Relaxed structures: C2/m As2Te3(001) on Fm-3m GeTe(111)

2 cells of As2Te3(001) on 4 of GeTe(111), with [010] along [10-1]; the film is strained by +4.5% and −0.6% in the plane and −2.9% along its normal. The learned potential PET-MAD placed the film on the substrate, for up to three pairs of terminations. DFT then relaxed up to 6 Å on each side of the interface, with the rest of the substrate held and the rest of the film rigid, and the same atoms of each slab alone.

The interface (24 As, 28 Ge and 64 Te atoms), relaxed in r2SCAN+rVV10:
116
Lattice="4.2036 0 0 0 14.5616 0 0 0 67.2" pbc="T T F"
Ge 2.116 6.057 7.265
Ge 2.116 13.338 7.265
Te 0.015 4.823 8.636
Te 0.015 12.104 8.636
Te 2.106 1.146 8.655
Te 2.106 8.427 8.655
Ge 0.008 0.042 10.19
Ge 0.008 7.322 10.19
Ge 2.106 3.708 10.708
Ge 2.106 10.989 10.708
Te 0.004 2.41 12.173
Te 0.004 9.691 12.173
Te 2.103 6.015 12.258
Te 2.103 13.295 12.258
Ge 2.102 1.214 13.94
Ge 0 4.854 13.94
Ge 2.102 8.494 13.94
Ge 0 12.135 13.94
Te 0 0 15.656
Te 2.102 3.64 15.656
Te 0 7.281 15.656
Te 2.102 10.921 15.656
Ge 0 2.427 17.372
Ge 2.102 6.067 17.372
Ge 0 9.708 17.372
Ge 2.102 13.348 17.372
Te 2.102 1.214 19.088
Te 0 4.854 19.088
Te 2.102 8.494 19.088
Te 0 12.135 19.088
Ge 0 0 20.804
Ge 2.102 3.64 20.804
Ge 0 7.281 20.804
Ge 2.102 10.921 20.804
Te 0 2.427 22.52
Te 2.102 6.067 22.52
Te 0 9.708 22.52
Te 2.102 13.348 22.52
Ge 2.102 1.214 24.236
Ge 0 4.854 24.236
Ge 2.102 8.494 24.236
Ge 0 12.135 24.236
Te 2.117 3.596 25.904
Te 4.192 7.248 25.893
Te 2.074 10.862 25.928
Te 0.012 14.513 25.915
Ge 2.109 13.472 27.64
Ge 4.109 2.578 27.687
Ge 2.066 6.244 27.687
Ge 0.095 9.765 27.761
Te 2.1 1.208 29.32
Te 4.149 4.895 29.3
Te 2.088 8.467 29.424
Te 0.041 12.101 29.372
Ge 2.03 3.86 31.046
Ge 2.133 11.202 31.131
As 3.993 0.163 31.184
As 0.226 7.409 31.422
Te 4.071 2.448 32.581
Te 2.119 13.47 32.727
Te 2.109 6.048 32.845
Te 0.144 9.66 32.915
As 2.235 8.64 34.788
As 0.156 1.129 35.071
Te 0.196 3.608 35.956
Te 2.27 11.022 35.998
Te 0.144 7.58 36.461
Te 2.304 0.201 36.739
As 2.275 2.74 37.709
As 0.173 10.021 37.709
Te 2.281 5.417 39.151
Te 0.179 12.698 39.151
Te 0.183 1.898 39.586
Te 2.285 9.179 39.586
As 0.172 4.332 40.583
As 2.273 11.613 40.583
As 2.276 0.437 41.795
As 0.174 7.718 41.795
Te 2.282 2.868 42.813
Te 0.18 10.149 42.813
Te 2.282 6.63 43.228
Te 0.18 13.911 43.228
As 0.172 2.019 44.673
As 2.273 9.3 44.673
Te 0.184 4.55 45.748
Te 2.286 11.83 45.748
Te 2.282 1.015 46.349
Te 0.18 8.296 46.349
As 2.275 3.545 47.413
As 0.173 10.825 47.413
Te 2.281 6.222 48.855
Te 0.179 13.503 48.855
Te 0.183 2.703 49.29
Te 2.285 9.983 49.29
As 0.172 5.137 50.288
As 2.273 12.418 50.288
As 2.276 1.242 51.5
As 0.174 8.523 51.5
Te 2.282 3.673 52.517
Te 0.18 10.954 52.517
Te 0.18 0.154 52.932
Te 2.282 7.434 52.932
As 0.172 2.824 54.377
As 2.273 10.104 54.377
Te 0.183 5.362 55.434
Te 2.285 12.643 55.434
Te 2.283 1.891 56.087
Te 0.181 9.171 56.087
As 2.272 4.41 57.157
As 0.17 11.691 57.157
Te 2.294 7.143 58.462
Te 0.193 14.423 58.462
Te 0.191 3.665 59.081
Te 2.293 10.946 59.081
As 0.19 6.138 59.866
As 2.291 13.419 59.866

The strained slab of C2/m As2Te3(001) alone (24 As and 36 Te atoms), relaxed in r2SCAN+rVV10:
60
Lattice="4.2036 0 0 0 14.5616 0 0 0 40.96" pbc="T T F"
As 0.119 6.758 6.672
As 2.224 14.039 6.672
Te 2.226 1.942 7.442
Te 0.12 9.223 7.442
Te 2.22 5.762 8.141
Te 0.121 13.042 8.141
As 0.118 1.222 9.361
As 2.215 8.503 9.362
Te 0.118 3.716 10.45
Te 2.219 10.998 10.45
Te 2.222 0.254 11.053
Te 0.116 7.534 11.054
As 2.212 2.77 12.144
As 0.11 10.051 12.144
Te 2.218 5.447 13.586
Te 0.116 12.728 13.586
Te 0.12 1.928 14.021
Te 2.222 9.209 14.021
As 0.108 4.362 15.018
As 2.21 11.643 15.018
As 2.213 0.467 16.23
As 0.111 7.748 16.23
Te 2.218 2.898 17.248
Te 0.117 10.179 17.248
Te 2.218 6.66 17.663
Te 0.117 13.941 17.663
As 0.108 2.049 19.107
As 2.21 9.33 19.107
Te 0.12 4.58 20.183
Te 2.222 11.86 20.183
Te 2.219 1.045 20.783
Te 0.117 8.326 20.783
As 2.212 3.575 21.848
As 0.11 10.855 21.848
Te 2.218 6.252 23.29
Te 0.116 13.533 23.29
Te 0.12 2.733 23.725
Te 2.222 10.013 23.725
As 0.108 5.167 24.722
As 2.21 12.448 24.722
As 2.213 1.272 25.934
As 0.111 8.553 25.934
Te 2.218 3.703 26.952
Te 0.117 10.984 26.952
Te 0.117 0.184 27.367
Te 2.218 7.464 27.367
As 0.108 2.854 28.812
As 2.21 10.134 28.812
Te 0.12 5.392 29.868
Te 2.221 12.673 29.868
Te 2.219 1.921 30.522
Te 0.118 9.201 30.522
As 2.209 4.44 31.592
As 0.107 11.721 31.592
Te 2.231 7.173 32.896
Te 0.129 14.453 32.896
Te 0.128 3.695 33.516
Te 2.23 10.976 33.516
As 0.126 6.168 34.301
As 2.228 13.449 34.301
